Relaxed structures from a DFT study of these cases:
- rutile TiO2 with 1 S for O in 8 formula units; stress-free
- anatase TiO2 with 1 S for O in 8 formula units; stress-free
- α-PbO2-type TiO2 with 1 S for O in 8 formula units; stress-free

They can include metastable forms, forms that only their symmetry keeps from distorting, and reference structures, such as a clean host or a free molecule. Many lattices were held, and may come from another functional. Learned potentials proposed many of the starting structures, and made any amorphous part.

A crystal, started in the rutile structure (15 O, 1 S and 8 Ti atoms), loosely relaxed in PBEsol with the lattice free:
24
Lattice="5.0015 4.9929 0.0317 4.563 -4.5549 0.0001 -4.8023 -0.239 -5.9203" pbc="T T T"
O 1.587 1.584 -5.785
Ti 2.29 -2.24 -4.573
O 0.762 -0.966 -4.444
O -0.98 0.784 -4.446
O 4.029 1.237 -4.428
Ti 2.428 2.395 -4.4
O 1.234 4.022 -4.431
Ti -0.241 -0.208 -2.952
O 1.375 -3.171 -2.925
S 3.37 -1.151 -2.941
Ti 5.107 0.45 -2.918
O 1.645 1.637 -2.93
O 3.475 3.491 -2.904
O 3.65 -3.702 -1.465
O 0.825 -0.904 -1.461
Ti 2.567 2.503 -1.506
Ti 2.14 -2.369 -1.405
O 5.748 -0.573 -1.43
O 3.992 1.196 -1.432
O 1.535 1.539 -0.111
Ti 4.778 -4.298 -0.02
O 3.242 -1.303 -0.022
O 7.941 -1.161 0.015
Ti 4.528 -0.024 0.005

A crystal, started in the rutile structure (Ti8SO15), relaxed in PBEsol with the lattice free:
{"group": "Cm", "cell": {"a": 9.462, "b": 11.855, "c": 6.457, "beta": 132.78}, "sites": [["O", "2a", 0.0513, 0.5, 0.3036], ["O", "2a", 0.4264, 0, 0.6764], ["O", "2a", 0.4275, 0.5, 0.6715], ["O", "4b", 0.0555, 0.2473, 0.3064], ["O", "4b", 0.2263, 0.3732, 0.1669], ["O", "4b", 0.2283, 0.3721, 0.7807], ["O", "4b", 0.2629, 0.1268, 0.2049], ["O", "4b", 0.2653, 0.127, 0.8235], ["O", "4b", 0.4328, 0.2601, 0.6786], ["S", "2a", 0.0295, 0, 0.2809], ["Ti", "2a", 0.1985, 0.5, 0.9224], ["Ti", "2a", 0.2905, 0, 0.0472], ["Ti", "4b", 0.2611, 0.3769, 0.4985], ["Ti", "4b", 0.2685, 0.1342, 0.5279], ["Ti", "4b", 0.2899, 0.2513, 0.0446]]}

A crystal, started in the rutile structure (Ti8SO15), relaxed in r2SCAN+rVV10 with the lattice free:
{"group": "Cm", "cell": {"a": 9.409, "b": 11.929, "c": 6.45, "beta": 133.11}, "sites": [["O", "2a", 0.0514, 0.5, 0.3029], ["O", "2a", 0.4263, 0, 0.6771], ["O", "2a", 0.4323, 0.5, 0.6766], ["O", "4b", 0.0554, 0.2471, 0.306], ["O", "4b", 0.2252, 0.3728, 0.1665], ["O", "4b", 0.227, 0.3723, 0.7786], ["O", "4b", 0.2635, 0.1268, 0.206], ["O", "4b", 0.2656, 0.1272, 0.8234], ["O", "4b", 0.4372, 0.2609, 0.6837], ["S", "2a", 0.0308, 0, 0.2835], ["Ti", "2a", 0.1992, 0.5, 0.923], ["Ti", "2a", 0.286, 0, 0.0418], ["Ti", "4b", 0.2617, 0.3773, 0.4996], ["Ti", "4b", 0.2692, 0.1352, 0.5276], ["Ti", "4b", 0.2847, 0.251, 0.0391]]}

A crystal, started in the rutile structure (Ti8SO15), relaxed in LDA with the lattice free:
{"group": "Cm", "cell": {"a": 9.267, "b": 11.823, "c": 6.41, "beta": 133.46}, "sites": [["O", "2a", 0.053, 0.5, 0.3075], ["O", "2a", 0.4255, 0, 0.6762], ["O", "2a", 0.4393, 0.5, 0.6813], ["O", "4b", 0.0561, 0.2475, 0.3078], ["O", "4b", 0.2237, 0.3735, 0.1642], ["O", "4b", 0.23, 0.371, 0.7796], ["O", "4b", 0.2605, 0.1259, 0.2051], ["O", "4b", 0.2668, 0.1267, 0.8253], ["O", "4b", 0.4439, 0.2619, 0.6885], ["S", "2a", 0.0308, 0, 0.2913], ["Ti", "2a", 0.2006, 0.5, 0.9158], ["Ti", "2a", 0.2774, 0, 0.0346], ["Ti", "4b", 0.2595, 0.3778, 0.4943], ["Ti", "4b", 0.2715, 0.1365, 0.5317], ["Ti", "4b", 0.2771, 0.2503, 0.033]]}

A crystal, started in the columbite structure (15 O, 1 S and 8 Ti atoms), relaxed in PBEsol with the lattice free:
24
Lattice="-0.086 0.0229 4.9126 4.4654 5.4235 -0.0538 -4.9119 5.793 0.1046" pbc="T T T"
O -1.367 2.229 0.341
O -1.598 7.742 0.345
O -1.211 5.019 0.377
O 3.386 4.852 0.482
Ti -2.319 3.669 1.13
Ti -0.351 6.666 1.118
Ti -0.089 1.087 1.171
Ti 2.013 3.808 1.308
O 1.006 7.714 1.994
O 1.108 2.243 2.076
O 0.874 4.973 2.097
S -3.574 5.306 2.343
O 3.284 6.154 2.823
O -1.181 6.417 2.83
O -1.405 3.52 2.876
O -1.729 9.115 2.958
Ti 2.072 7.272 3.505
Ti -2.628 7.324 3.587
Ti -0.141 4.686 3.716
Ti -0.591 10.156 3.989
O 0.777 6.314 4.505
O 1 3.574 4.596
O 0.761 9.096 4.625
O -4.052 6.562 4.693

A crystal, started in the columbite structure (15 O, 1 S and 8 Ti atoms), loosely relaxed in r2SCAN+rVV10 with the lattice free:
24
Lattice="-0.0745 -0.0027 4.9197 4.4787 5.4384 -0.0716 -4.8737 5.7647 0.0638" pbc="T T T"
O -1.345 2.222 0.314
O -1.188 5.01 0.342
O -1.567 7.757 0.332
O 3.391 4.861 0.454
Ti -2.267 3.667 1.12
Ti -0.326 6.661 1.109
Ti -0.105 1.086 1.193
Ti 2.058 3.781 1.283
O 1.033 7.713 1.955
O 1.112 2.242 2.072
O 0.903 4.953 2.065
S -3.553 5.272 2.301
O -1.367 3.499 2.839
O 3.29 6.174 2.791
O -1.157 6.411 2.81
O -1.67 9.091 2.911
Ti 2.07 7.278 3.49
Ti -2.614 7.314 3.575
Ti -0.085 4.65 3.692
Ti -0.505 10.098 3.951
O 0.814 6.266 4.484
O 1.044 3.512 4.559
O 0.841 9.019 4.556
O -4.005 6.495 4.664

A crystal, started in the columbite structure (15 O, 1 S and 8 Ti atoms), loosely relaxed in LDA with the lattice free:
24
Lattice="-0.0651 -0.0146 4.875 4.4837 5.3831 -0.0752 -4.7798 5.6235 0.0418" pbc="T T T"
O -1.312 2.149 0.283
O -1.125 4.908 0.318
O -1.511 7.633 0.35
O 3.418 4.807 0.467
Ti -2.222 3.584 1.061
Ti -0.261 6.518 1.111
Ti -0.111 1.076 1.238
Ti 2.109 3.688 1.226
O 1.088 7.594 1.91
O 0.941 4.879 2.01
O 1.112 2.223 2.067
S -3.433 5.163 2.275
O -1.312 3.408 2.786
O 3.34 6.052 2.796
O -1.085 6.271 2.79
O -1.565 8.917 2.857
Ti 2.077 7.174 3.452
Ti -0.051 4.558 3.603
Ti -2.565 7.188 3.569
Ti -0.434 9.957 3.862
O 0.866 6.158 4.432
O 1.106 3.416 4.473
O 0.935 8.862 4.457
O -3.902 6.342 4.626
